Relaxed point defects in ThWCoSi2 (Cccm)

Each is one defect in a periodic cell, named by the atoms that it adds and removes. Nearby atoms may have rearranged, and its site needn't be the most stable one. Unless it was free, the lattice is the bulk crystal's, which may come from another functional.

One Th vacancy (Co12Si24Th11W12, net moment 11.9 μB), relaxed in r2SCAN:
59
Lattice="10.3085 0 0 -5.1543 -8.706 -5.7542 0 -17.412 -23.0167" pbc="T T T"
Si 3.872 -21.86 -25.892
Co 0.001 -20.321 -24.453
W 5.148 -20.301 -24.416
Si -1.28 -21.655 -23.017
Th 2.555 -21.737 -23.017
Si 1.271 -18.936 -23.017
Th 7.781 -18.859 -23.017
Si 3.824 -18.689 -23.017
Co 0.001 -20.321 -21.58
W 5.148 -20.301 -21.618
W -0.003 -17.362 -21.568
Co 5.149 -17.402 -21.582
Si 3.838 -16.079 -20.157
Si 1.316 -15.843 -20.157
Si -1.273 -18.972 -20.146
Th 2.568 -18.861 -20.143
Si -3.872 -18.768 -20.138
Th 7.731 -15.961 -20.145
W -0.001 -17.388 -18.693
Co 5.146 -17.414 -18.705
Co 0.008 -14.508 -18.705
W 5.156 -14.534 -18.693
Si 6.455 -16.092 -17.263
Th 2.577 -15.961 -17.263
Si -1.3 -15.83 -17.263
Si 1.311 -13.175 -17.263
Co 0.008 -14.508 -15.82
W 5.156 -14.534 -15.833
Si -1.282 -13.154 -14.387
Th 2.586 -13.061 -14.382
Si 6.428 -12.95 -14.379
W 0.006 -11.621 -12.907
Co 5.153 -11.601 -12.945
Si 3.883 -12.986 -11.508
Si 6.434 -10.267 -11.508
Th 2.599 -10.185 -11.508
Si -1.311 -10.041 -11.508
W 0.006 -11.621 -10.11
Co 5.153 -11.601 -10.072
Co -0.008 -8.708 -10.065
W 5.153 -8.682 -10.078
Si 3.881 -10.266 -8.625
Th -2.586 -10.155 -8.628
Si 1.282 -10.062 -8.633
Si 8.993 -7.373 -8.614
Th 2.577 -7.255 -8.626
Si 6.47 -7.137 -8.614
Co -0.006 -8.696 -7.189
W 5.151 -8.656 -7.203
W 0.003 -5.854 -7.203
Co 5.16 -5.814 -7.189
Si 1.301 -7.382 -5.754
Si 3.853 -7.128 -5.754
Si 6.484 -4.527 -5.754
Th 2.528 -4.357 -5.754
W 0.003 -5.854 -4.306
Co 5.16 -5.814 -4.319
Th -2.568 -4.355 -2.88
Si 1.273 -4.244 -2.883

One W vacancy (Co12Si24Th12W11, net moment 10.8 μB), relaxed in r2SCAN:
59
Lattice="10.3085 0 0 -5.1543 -8.706 -5.7542 0 -17.412 -23.0167" pbc="T T T"
Th -2.609 -21.794 -25.891
Si 3.86 -21.848 -25.886
Co -0.011 -20.306 -24.444
W 5.133 -20.279 -24.434
Si -1.294 -21.682 -23.025
Th 2.545 -21.737 -23.019
Si 1.132 -18.912 -22.959
Th 7.841 -18.862 -23.008
Si 3.814 -18.722 -22.988
Co 0 -20.383 -21.578
W 5.154 -20.259 -21.578
Co 5.154 -17.412 -21.578
Si -1.132 -18.912 -20.198
Si -3.814 -18.722 -20.168
Si 3.814 -16.102 -20.168
Si 1.132 -15.912 -20.198
Th 2.468 -18.862 -20.148
Th 7.841 -15.962 -20.148
Co 5.154 -17.412 -18.738
Co -0.011 -14.519 -18.712
W 5.133 -14.545 -18.722
W 0 -17.412 -18.596
Si 6.449 -16.077 -17.281
Th 2.576 -15.954 -17.256
Si 1.277 -13.152 -17.264
Si -1.309 -15.816 -17.239
Co 0 -14.492 -15.824
W 5.154 -14.54 -15.824
Si -1.277 -13.152 -14.384
Th 2.609 -13.031 -14.383
Si 6.448 -12.976 -14.377
W 0.022 -11.573 -12.968
Co 5.165 -11.599 -12.958
Si 3.877 -12.966 -11.51
Si 6.463 -10.302 -11.485
Th 2.578 -10.164 -11.502
Si -1.295 -10.041 -11.527
W 0 -11.578 -10.07
Co 5.154 -11.626 -10.07
Co 0 -8.706 -10.07
W 5.154 -8.706 -10.07
Si 3.846 -10.302 -8.655
Si 6.463 -7.11 -8.655
Th -2.578 -10.164 -8.638
Si 1.295 -10.041 -8.613
Si 9.013 -7.371 -8.613
Th 2.578 -7.248 -8.638
W 5.154 -8.706 -7.298
Co 0 -8.706 -7.156
W 0.022 -5.839 -7.172
Co 5.165 -5.813 -7.182
Th 2.609 -4.382 -5.757
Si 6.448 -4.436 -5.762
Si 1.34 -7.396 -5.726
Th -2.687 -7.256 -5.745
Si 4.023 -7.206 -5.696
W 0 -5.859 -4.316
Co 5.154 -5.735 -4.316
Si 1.277 -4.26 -2.876

One Co vacancy (Co11Si24Th12W12, net moment 9.8 μB), relaxed in r2SCAN:
59
Lattice="10.3085 0 0 -5.1543 -8.706 -5.7542 0 -17.412 -23.0167" pbc="T T T"
Si 3.848 -21.861 -25.913
Co -0.022 -20.305 -24.454
W 5.161 -20.341 -24.471
Th 2.566 -21.766 -23.025
Si -1.283 -21.649 -23.017
Si 1.297 -18.986 -23.033
Th 7.725 -18.872 -23.018
Si 3.872 -18.763 -23.026
Co 0 -20.306 -21.578
W 5.154 -20.324 -21.578
W 0 -17.455 -21.578
Co 5.154 -17.425 -21.578
Si 1.307 -15.865 -20.159
Si -1.297 -18.986 -20.123
Th 2.584 -18.872 -20.138
Si -3.872 -18.763 -20.131
Si 3.878 -16.092 -20.133
Th 7.729 -15.965 -20.145
W -0.007 -17.385 -18.717
Co 5.176 -17.421 -18.7
Co 0 -14.51 -18.676
W 5.154 -14.51 -18.704
Si 6.438 -16.077 -17.263
Th 2.588 -15.96 -17.27
Si -1.307 -15.85 -17.255
Si 1.307 -13.17 -17.255
Co 0 -14.51 -15.824
W 5.154 -14.51 -15.824
Si -1.307 -13.17 -14.393
Th 2.588 -13.06 -14.378
Si 6.438 -12.943 -14.385
W -0.007 -11.635 -12.931
Co 5.176 -11.599 -12.948
Si 3.878 -12.928 -11.515
Si 6.436 -10.257 -11.517
Th 2.584 -10.148 -11.51
Si -1.297 -10.034 -11.525
W 0 -11.565 -10.07
Co 5.154 -11.595 -10.07
Co 0 -8.714 -10.07
W 5.154 -8.696 -10.07
Si 3.872 -10.257 -8.622
Th -2.584 -10.148 -8.63
Si 1.297 -10.034 -8.615
Si 9.025 -7.371 -8.631
Th 2.566 -7.254 -8.623
Si 6.461 -7.144 -8.639
Co -0.022 -8.715 -7.194
W 5.161 -8.679 -7.177
W 0 -5.804 -7.19
Co 5.154 -5.804 -7.218
Si 1.276 -7.386 -5.761
Th -2.575 -7.259 -5.749
Si 3.848 -7.159 -5.735
Si 6.461 -4.449 -5.735
Th 2.575 -4.349 -5.749
W 0 -5.804 -4.316
Th 7.734 -4.349 -2.882
Si 1.276 -4.222 -2.87

One Si vacancy (Co12Si23Th12W12, net moment 10.2 μB), relaxed in r2SCAN:
59
Lattice="10.3085 0 0 -5.1543 -8.706 -5.7542 0 -17.412 -23.0167" pbc="T T T"
Si 3.809 -21.87 -25.839
Co 0.006 -20.283 -24.449
W 5.151 -20.335 -24.417
Si -1.29 -21.629 -23.017
Si 1.319 -18.963 -23.017
Th 7.711 -18.868 -23.017
Si 3.85 -18.726 -23.017
Co 0.006 -20.283 -21.584
W 5.151 -20.335 -21.616
W -0.006 -17.413 -21.597
Co 5.148 -17.444 -21.556
Si 1.282 -15.83 -20.163
Si -1.288 -18.962 -20.139
Th 2.63 -18.874 -20.126
Si -3.905 -18.833 -20.087
Si 3.871 -16.091 -20.133
Th 7.709 -15.986 -20.142
Co 5.159 -17.451 -18.698
W 0.024 -17.404 -18.706
Co -0.013 -14.516 -18.706
W 5.138 -14.513 -18.684
Si 6.427 -16.093 -17.263
Th 2.616 -15.998 -17.263
Si -1.287 -15.856 -17.263
Si 1.306 -13.205 -17.263
Th 7.706 -13.069 -17.263
Co -0.013 -14.516 -15.819
W 5.138 -14.513 -15.841
Si -1.345 -13.164 -14.44
Th 2.621 -13.06 -14.377
Si 6.421 -12.947 -14.401
Co 5.233 -11.55 -12.985
W 0.112 -11.887 -12.828
Si 4.035 -12.832 -11.508
Si 6.49 -10.254 -11.508
Si -1.164 -10.137 -11.508
Th 2.575 -10.143 -11.508
W 0.112 -11.887 -10.188
Co 0.005 -8.745 -10.073
W 5.178 -8.698 -10.065
Co 5.233 -11.55 -10.031
Si 1.249 -10.127 -8.684
Si 3.866 -10.256 -8.632
Th -2.524 -10.168 -8.645
Si 9.026 -7.385 -8.637
Th 2.554 -7.28 -8.629
Si 6.437 -7.124 -8.608
Co -0.006 -8.738 -7.215
W 5.148 -8.707 -7.173
W -0.018 -5.814 -7.196
Co 5.099 -5.7 -7.228
Si 1.262 -7.388 -5.754
Th -2.633 -7.183 -5.754
Si 3.867 -7.115 -5.754
Th 2.531 -4.357 -5.754
W -0.018 -5.814 -4.312
Co 5.099 -5.7 -4.28
Th -2.534 -4.354 -2.886
Si 1.267 -4.241 -2.862
